Relaxed structures: CuSn with Zn on 1 of 10 Cu sites and Al on 2 of 10 Sn sites

The cell and atoms relaxed within their starting symmetry. The learned potential PET-MAD chose the sites of any additives.

The crystal (Al2Cu9Sn8Zn), relaxed in r2SCAN:
20
Lattice="6.4556 0.0291 -0.014 0.032 7.0755 -0.0322 -0.0942 -3.5741 7.9276" pbc="T T T"
Sn 0.975 4.697 0.747
Sn 4.22 5.893 0.699
Cu 5.159 3.56 1.549
Cu 1.939 -0.014 1.583
Sn 6.136 1.22 2.324
Sn 2.906 2.363 2.374
Cu 3.871 0.01 3.195
Cu 0.623 3.535 3.204
Sn 1.635 -1.176 3.985
Sn 4.814 4.675 3.959
Cu 2.549 3.466 4.746
Zn 5.649 0.241 4.851
Al 3.272 1.215 5.531
Al 0.441 2.421 5.581
Cu 4.554 3.349 6.219
Cu 1.198 0.038 6.285
Sn 2.178 -2.422 7.091
Sn 5.402 -1.248 7.123
Cu 3.151 -0.038 7.827
Cu -0.043 3.469 7.859
